Relaxed point defects in PtZn6O8 (Pnnm)

Each is one defect in a periodic cell, named by the atoms that it adds and removes. Nearby atoms may have rearranged, and its site needn't be the most stable one. Unless it was free, the lattice is the bulk crystal's, which may come from another functional.

Zn in place of one Pt atom (O96Pt11Zn73, charge -1, atomic moments summing to 0.9 μB), loosely relaxed in r2SCAN:
180
Lattice="9.5633 0 0 4.7816 0 -9.5147 0 22.7835 0" pbc="T T T"
O 10.532 1.794 -9.513
Zn 14.008 3.328 -9.513
Zn 13.997 6.478 -9.513
O 5.649 8.046 -9.514
O 6.001 10.983 -9.514
O 10.782 10.977 -9.513
Zn 6.85 1.661 -7.961
Zn 12.282 21.118 -7.958
O 13.15 0.405 -7.867
O 8.433 0.474 -7.939
Zn 11.746 1.711 -7.922
O 8.039 3.33 -7.927
O 12.826 3.39 -7.926
Zn 6.833 4.874 -7.94
Zn 11.601 4.913 -7.93
O 8.033 6.477 -7.926
O 12.811 6.498 -7.927
Zn 6.824 8.033 -7.928
Zn 11.601 8.05 -7.928
O 8.099 9.576 -7.93
O 12.88 9.582 -7.928
Pt 7.174 11.389 -7.928
Pt 11.954 11.392 -7.928
O 6.248 13.202 -7.927
O 11.029 13.207 -7.928
Zn 7.526 14.736 -7.93
Zn 12.303 14.75 -7.931
O 6.317 16.29 -7.93
O 11.095 16.305 -7.928
Zn 7.524 17.878 -7.932
Zn 12.297 17.905 -7.936
O 6.301 19.403 -7.929
O 11.091 19.449 -7.926
Zn 7.381 21.084 -7.921
O 10.695 22.294 -7.945
O 5.981 22.393 -7.861
Pt 9.57 0.001 -6.357
O 10.502 1.807 -6.356
Zn 9.207 3.315 -6.351
Zn 9.92 19.469 -6.352
O 8.629 20.978 -6.357
Pt 4.779 0.003 -6.336
O 5.701 1.818 -6.321
Zn 4.434 3.329 -6.346
O 5.651 4.902 -6.345
O 10.42 4.895 -6.339
Zn 4.438 6.456 -6.346
Zn 9.215 6.457 -6.341
O 5.648 8.029 -6.342
O 10.426 8.03 -6.341
Zn 4.525 9.663 -6.344
Zn 9.304 9.665 -6.344
O 6.001 10.978 -6.341
O 10.781 10.979 -6.341
O 3.564 11.808 -6.344
O 8.347 11.805 -6.343
Zn 5.041 13.121 -6.342
Zn 9.823 13.12 -6.342
O 3.916 14.754 -6.344
O 8.701 14.755 -6.343
Zn 5.127 16.326 -6.348
Zn 9.91 16.328 -6.344
O 3.917 17.882 -6.345
O 8.705 17.89 -6.342
Zn 5.131 19.457 -6.348
O 3.864 20.97 -6.32
O 8.398 0.423 -4.785
Zn 6.914 1.707 -4.756
Zn 11.696 1.718 -4.76
O 3.262 3.363 -4.758
O 8.043 3.353 -4.756
Zn 6.827 4.896 -4.756
Zn 11.608 4.903 -4.756
O 3.253 6.486 -4.759
O 8.033 6.483 -4.753
Zn 6.823 8.04 -4.756
Zn 11.605 8.042 -4.757
O 3.318 9.579 -4.758
O 8.098 9.578 -4.757
Pt 2.391 11.391 -4.757
Pt 7.174 11.392 -4.757
O 6.248 13.206 -4.758
O 11.029 13.205 -4.756
Zn 2.741 14.744 -4.759
Zn 7.522 14.745 -4.759
O 6.313 16.302 -4.762
O 11.093 16.298 -4.756
Zn 2.737 17.882 -4.759
Zn 7.518 17.888 -4.759
O 6.303 19.432 -4.76
O 11.085 19.422 -4.758
Zn 2.652 21.066 -4.756
Zn 7.432 21.078 -4.759
O 10.735 22.345 -4.786
O 3.613 0.439 -4.729
O 5.948 22.362 -4.729
Pt 4.777 0.003 -3.154
Pt 9.566 0.001 -3.179
O 5.718 1.807 -3.159
O 10.483 1.816 -3.198
Zn 4.426 3.315 -3.163
Zn 9.214 3.328 -3.167
O 5.641 4.895 -3.173
O 10.427 4.902 -3.17
Zn 4.435 6.456 -3.171
Zn 9.218 6.459 -3.167
O 5.645 8.03 -3.172
O 10.429 8.03 -3.171
Zn 4.523 9.665 -3.172
Zn 9.306 9.664 -3.173
O 5.999 10.98 -3.171
O 10.783 10.978 -3.17
O 3.565 11.806 -3.173
O 8.345 11.807 -3.172
Zn 5.043 13.119 -3.171
Zn 9.822 13.121 -3.171
O 3.92 14.754 -3.174
O 8.698 14.755 -3.174
Zn 5.13 16.327 -3.174
Zn 9.908 16.328 -3.169
O 3.926 17.889 -3.175
O 8.695 17.882 -3.171
Zn 5.14 19.469 -3.164
Zn 9.913 19.454 -3.169
O 3.846 20.977 -3.16
O 8.648 20.966 -3.196
O 8.365 0.391 -1.655
O 1.197 22.378 -1.65
O 3.647 0.491 -1.573
Zn 2.063 1.668 -1.559
Zn 6.964 1.699 -1.594
O 3.255 3.336 -1.589
O 8.044 3.38 -1.586
Zn 2.048 4.879 -1.579
Zn 6.823 4.907 -1.582
O 3.251 6.479 -1.587
O 8.029 6.495 -1.585
Zn 2.042 8.035 -1.584
Zn 6.82 8.049 -1.586
O 3.318 9.577 -1.586
O 8.099 9.582 -1.588
Pt 2.393 11.389 -1.586
Pt 7.172 11.393 -1.586
O 1.467 13.201 -1.587
O 6.248 13.208 -1.585
Zn 2.745 14.734 -1.587
Zn 7.522 14.751 -1.587
O 1.535 16.287 -1.588
O 6.313 16.307 -1.589
Zn 2.745 17.871 -1.584
Zn 7.513 17.908 -1.576
O 1.521 19.394 -1.589
O 6.308 19.453 -1.589
Zn 2.601 21.073 -1.594
Zn 7.499 21.121 -1.557
O 5.918 22.307 -1.58
Zn 0.001 -0.001 -0.001
Pt 4.783 0.001 -0.008
O 0.928 1.877 -0.001
Zn 4.427 3.292 -0.002
O 0.862 4.936 -0.001
O 5.633 4.888 0
Zn 4.433 6.452 0.001
O 5.644 8.027 0
Zn 4.522 9.663 -0.001
Zn 9.303 9.673 0
O 3.565 11.808 -0.001
O 8.345 11.802 -0.001
Zn 0.261 13.112 0
Zn 5.042 13.122 0.001
O 8.696 14.739 -0.001
O 3.921 14.757 -0.001
Zn 0.349 16.307 -0.002
Zn 5.132 16.332 -0.001
O 8.701 17.848 0
O 3.932 17.896 0
Zn 0.338 19.455 -0.003
Zn 5.138 19.492 0.001
O 8.637 20.907 -0.001
O 3.814 20.99 -0.001

Pt in place of one O atom (O95Pt13Zn72, charge +2), loosely relaxed in r2SCAN:
180
Lattice="9.5633 0 0 4.7816 0 -9.5147 0 22.7835 0" pbc="T T T"
Zn 13.993 3.237 -9.51
Zn 9.224 3.323 -9.511
O 10.43 4.904 -9.511
Zn 13.996 6.192 -9.513
Zn 13.609 8.791 -9.513
Zn 9.819 13.097 -9.513
O 12.812 6.494 -7.954
O 8.404 0.409 -7.928
O 13.188 0.419 -7.932
Zn 6.933 1.714 -7.926
Zn 11.699 1.709 -7.926
O 8.065 3.342 -7.922
O 12.83 3.351 -7.927
Zn 6.846 4.878 -7.914
Zn 11.602 4.882 -7.921
O 8.039 6.469 -7.917
Zn 6.836 8.021 -7.915
Zn 11.473 7.954 -7.873
O 12.816 9.501 -7.891
O 8.058 9.604 -7.924
Pt 7.143 11.437 -7.89
Pt 11.982 11.373 -7.95
O 11.067 13.184 -7.938
O 6.28 13.276 -7.875
Zn 7.582 14.811 -7.923
Zn 12.298 14.767 -7.914
O 6.316 16.314 -7.94
O 11.095 16.312 -7.928
Zn 7.524 17.899 -7.932
Zn 12.295 17.898 -7.928
O 6.302 19.437 -7.934
O 11.075 19.438 -7.931
Zn 7.438 21.063 -7.929
Zn 12.212 21.061 -7.927
O 5.955 22.361 -7.928
O 10.741 22.373 -7.929
O 5.649 8.047 -6.355
O 10.833 10.958 -6.385
O 3.616 11.772 -6.398
Zn 9.846 13.145 -6.353
Zn 5.13 16.331 -6.35
Pt 4.788 0.004 -6.345
Pt 9.571 0.002 -6.343
O 5.721 1.813 -6.347
O 10.504 1.809 -6.34
Zn 4.439 3.336 -6.337
Zn 9.223 3.325 -6.334
O 5.641 4.914 -6.346
O 10.426 4.903 -6.34
Zn 9.193 6.442 -6.312
Zn 4.437 6.481 -6.344
O 10.369 8.037 -6.294
Zn 4.561 9.687 -6.347
Zn 9.288 9.692 -6.346
O 6.024 11.022 -6.268
O 8.41 11.791 -6.294
Zn 5.05 13.138 -6.295
O 3.926 14.753 -6.347
O 8.727 14.762 -6.336
Zn 9.923 16.345 -6.338
O 3.92 17.889 -6.349
O 8.702 17.891 -6.347
Zn 5.131 19.456 -6.348
Zn 9.911 19.459 -6.344
O 3.854 20.983 -6.344
O 8.636 20.983 -6.342
O 3.623 0.424 -4.758
O 8.403 0.423 -4.757
Zn 6.925 1.726 -4.761
Zn 11.705 1.726 -4.755
O 3.265 3.364 -4.754
O 8.047 3.365 -4.753
Zn 6.824 4.907 -4.754
Zn 11.604 4.906 -4.753
O 3.229 6.496 -4.786
Zn 6.826 8.064 -4.765
Zn 11.603 8.064 -4.751
O 3.333 9.584 -4.776
Pt 2.441 11.403 -4.8
O 11.072 13.213 -4.794
Zn 2.758 14.771 -4.758
Zn 7.539 14.77 -4.76
O 6.319 16.308 -4.771
O 11.101 16.309 -4.753
Zn 2.738 17.893 -4.763
Zn 7.519 17.892 -4.763
O 6.302 19.438 -4.763
O 11.084 19.438 -4.761
Zn 2.652 21.067 -4.76
Zn 7.433 21.066 -4.758
O 5.958 22.375 -4.763
O 10.739 22.376 -4.758
O 8.016 6.495 -4.73
O 8.112 9.587 -4.74
Pt 7.218 11.405 -4.72
O 6.286 13.213 -4.726
Pt 4.791 0.001 -3.176
Pt 9.57 0.004 -3.172
O 5.726 1.808 -3.175
O 10.502 1.814 -3.168
Zn 4.445 3.322 -3.176
Zn 9.219 3.336 -3.167
O 5.643 4.905 -3.169
O 10.418 4.916 -3.165
Zn 4.405 6.441 -3.208
Zn 9.218 6.486 -3.166
O 5.592 8.03 -3.222
O 10.431 8.053 -3.158
Zn 4.513 9.683 -3.172
Zn 9.342 9.693 -3.17
O 10.811 11.026 -3.25
O 3.626 11.802 -3.224
Zn 5.066 13.15 -3.162
Zn 9.841 13.139 -3.225
O 3.945 14.764 -3.182
O 8.711 14.751 -3.172
Zn 5.142 16.345 -3.186
Zn 9.912 16.332 -3.174
O 3.92 17.891 -3.177
O 8.701 17.889 -3.176
Zn 5.129 19.459 -3.18
Zn 9.912 19.457 -3.177
O 3.854 20.983 -3.177
O 8.635 20.983 -3.173
O 6.052 10.954 -3.129
O 8.398 11.775 -3.126
O 3.623 0.408 -1.587
O 8.406 0.42 -1.583
Zn 2.152 1.714 -1.59
Zn 6.919 1.712 -1.588
O 3.286 3.341 -1.589
O 8.047 3.354 -1.579
Zn 2.067 4.876 -1.607
Zn 6.819 4.884 -1.587
O 3.257 6.469 -1.598
O 8.031 6.496 -1.557
Zn 2.058 8.024 -1.599
Zn 6.699 7.959 -1.644
O 8.038 9.509 -1.622
O 3.283 9.607 -1.599
Pt 2.364 11.436 -1.626
Pt 7.202 11.38 -1.568
O 6.285 13.189 -1.577
O 1.504 13.279 -1.643
Zn 2.801 14.817 -1.594
Zn 7.522 14.769 -1.605
O 1.533 16.317 -1.583
O 6.315 16.31 -1.596
Zn 2.742 17.901 -1.592
Zn 7.514 17.897 -1.596
O 1.52 19.439 -1.59
O 6.295 19.438 -1.593
Zn 2.656 21.065 -1.589
Zn 7.43 21.061 -1.589
O 1.173 22.362 -1.591
O 5.958 22.372 -1.59
Pt 4.79 -0.002 -0.001
O 0.961 1.777 -0.001
O 5.723 1.806 0
O 0.914 4.765 -0.002
Zn 4.415 6.444 0
O 0.894 7.817 -0.001
O 5.608 8.045 -0.003
Zn 4.49 9.702 -0.001
Pt 0.583 10.873 -0.022
O 5.996 10.991 -0.002
O 3.491 11.829 -0.001
O 8.4 11.92 0
Zn 0.432 13.5 -0.002
O 3.953 14.75 -0.001
O 8.678 14.857 -0.001
Zn 5.146 16.338 -0.004
Zn 0.355 16.433 -0.003
O 3.921 17.885 -0.005
O 8.683 17.936 -0.004
Zn 0.352 19.483 -0.005
Zn 5.13 19.454 -0.005
O 3.854 20.978 -0.002
O 8.622 20.983 -0.001
Pt 0.01 22.773 -0.001

Pt in place of one O atom (O95Pt13Zn72, charge +1, atomic moments summing to 0.9 μB), loosely relaxed in r2SCAN:
180
Lattice="9.5633 0 0 4.7816 0 -9.5147 0 22.7835 0" pbc="T T T"
O 8.4 0.408 -7.931
O 13.185 0.418 -7.933
Zn 6.925 1.701 -7.928
Zn 11.694 1.697 -7.928
O 8.054 3.342 -7.925
O 12.82 3.35 -7.929
Zn 6.837 4.883 -7.919
Zn 11.591 4.88 -7.924
O 8.031 6.471 -7.919
O 12.799 6.488 -7.948
Zn 6.831 8.032 -7.923
Zn 11.475 7.962 -7.874
O 12.801 9.508 -7.893
O 8.073 9.593 -7.92
Pt 7.163 11.423 -7.889
Pt 11.964 11.378 -7.94
O 11.057 13.193 -7.936
O 6.299 13.275 -7.877
Zn 7.59 14.805 -7.918
Zn 12.304 14.753 -7.915
O 6.326 16.315 -7.938
O 11.106 16.308 -7.926
Zn 7.535 17.899 -7.928
Zn 12.303 17.894 -7.924
O 6.31 19.435 -7.929
O 11.085 19.435 -7.927
Zn 7.441 21.073 -7.927
Zn 12.217 21.069 -7.926
O 5.956 22.363 -7.929
O 10.742 22.373 -7.929
O 5.644 8.047 -6.36
Zn 4.557 9.696 -6.358
O 10.817 10.952 -6.373
O 3.613 11.773 -6.397
Pt 4.787 0.004 -6.345
Pt 9.569 0.004 -6.344
O 5.716 1.818 -6.349
O 10.5 1.814 -6.343
Zn 4.434 3.335 -6.343
Zn 9.216 3.324 -6.338
O 5.633 4.916 -6.35
O 10.417 4.903 -6.341
Zn 9.186 6.445 -6.314
Zn 4.432 6.486 -6.348
O 10.367 8.031 -6.294
Zn 9.286 9.697 -6.333
O 6.032 11.012 -6.274
O 8.419 11.8 -6.27
Zn 5.061 13.126 -6.308
Zn 9.849 13.141 -6.342
O 3.936 14.749 -6.35
O 8.738 14.772 -6.333
Zn 5.139 16.323 -6.349
Zn 9.938 16.344 -6.333
O 3.929 17.884 -6.344
O 8.713 17.891 -6.343
Zn 5.136 19.456 -6.343
Zn 9.918 19.462 -6.34
O 3.857 20.978 -6.343
O 8.639 20.979 -6.34
O 3.618 0.425 -4.759
O 8.4 0.424 -4.758
Zn 6.918 1.719 -4.763
Zn 11.699 1.719 -4.757
O 3.259 3.365 -4.759
O 8.04 3.365 -4.757
Zn 6.819 4.906 -4.76
Zn 11.6 4.905 -4.758
O 3.225 6.495 -4.785
Zn 6.819 8.065 -4.767
O 3.328 9.579 -4.785
Pt 2.432 11.399 -4.799
O 11.077 13.217 -4.785
Zn 2.767 14.763 -4.758
Zn 7.549 14.761 -4.76
O 6.331 16.306 -4.773
Zn 2.745 17.892 -4.757
Zn 7.528 17.892 -4.76
O 6.311 19.437 -4.76
O 11.092 19.438 -4.756
Zn 2.654 21.08 -4.759
Zn 7.437 21.079 -4.757
O 5.959 22.378 -4.762
O 10.74 22.379 -4.758
O 8.009 6.493 -4.733
Zn 11.598 8.067 -4.749
O 8.109 9.578 -4.729
Pt 7.215 11.399 -4.719
O 6.292 13.214 -4.734
O 11.112 16.308 -4.747
Pt 4.788 0.004 -3.177
Pt 9.568 0.005 -3.172
O 5.719 1.814 -3.178
O 10.497 1.819 -3.171
Zn 4.436 3.324 -3.178
Zn 9.215 3.337 -3.173
O 5.634 4.906 -3.176
O 10.415 4.918 -3.168
Zn 4.398 6.446 -3.204
Zn 9.214 6.489 -3.169
O 5.587 8.028 -3.222
O 10.425 8.051 -3.156
Zn 4.508 9.695 -3.184
Zn 9.335 9.7 -3.155
O 10.813 11.016 -3.24
O 3.637 11.808 -3.246
Zn 5.07 13.146 -3.172
Zn 9.851 13.126 -3.211
O 8.719 14.746 -3.17
O 3.956 14.775 -3.186
Zn 5.154 16.346 -3.188
Zn 9.919 16.323 -3.169
O 3.93 17.893 -3.175
O 8.71 17.884 -3.172
Zn 5.137 19.463 -3.177
Zn 9.917 19.456 -3.172
O 3.857 20.979 -3.177
O 8.639 20.979 -3.173
O 6.037 10.952 -3.144
O 8.393 11.778 -3.125
O 3.619 0.408 -1.587
O 8.402 0.419 -1.584
Zn 2.144 1.701 -1.593
Zn 6.913 1.699 -1.591
O 3.273 3.342 -1.591
O 8.038 3.353 -1.587
Zn 2.057 4.883 -1.603
Zn 6.807 4.883 -1.593
O 3.248 6.473 -1.595
O 8.018 6.49 -1.569
Zn 2.05 8.035 -1.594
Zn 6.696 7.965 -1.642
O 8.019 9.511 -1.62
O 3.294 9.596 -1.6
Pt 2.39 11.427 -1.631
Pt 7.182 11.382 -1.576
O 6.276 13.196 -1.579
O 1.521 13.278 -1.638
Zn 2.808 14.81 -1.599
Zn 7.525 14.756 -1.605
O 1.543 16.317 -1.581
O 6.324 16.308 -1.595
Zn 2.753 17.9 -1.59
Zn 7.521 17.894 -1.592
O 1.528 19.437 -1.587
O 6.303 19.436 -1.59
Zn 2.66 21.074 -1.589
Zn 7.436 21.07 -1.589
O 1.176 22.363 -1.592
O 5.96 22.373 -1.591
Pt 4.79 -0.002 -0.002
O 0.953 1.784 -0.003
O 5.719 1.809 -0.002
Zn 9.199 3.24 -0.001
Zn 4.434 3.321 0
O 0.898 4.774 -0.002
O 5.639 4.9 0
Zn 9.194 6.209 -0.001
Zn 4.408 6.444 -0.001
O 0.886 7.805 -0.002
O 5.605 8.034 -0.001
Zn 8.854 8.842 0
Zn 4.492 9.692 -0.001
Pt 0.59 10.92 -0.008
O 5.984 10.989 0
O 3.504 11.814 0
O 8.349 11.933 -0.001
Zn 5.034 13.088 0.001
Zn 0.44 13.493 0
O 3.957 14.752 -0.002
O 8.683 14.858 -0.002
Zn 5.154 16.333 -0.002
Zn 0.364 16.427 -0.001
O 3.931 17.883 -0.002
O 8.691 17.934 -0.001
Zn 0.361 19.483 -0.001
Zn 5.137 19.456 -0.001
O 3.858 20.973 -0.001
O 8.627 20.977 -0.001
Pt 0.008 22.775 -0.003
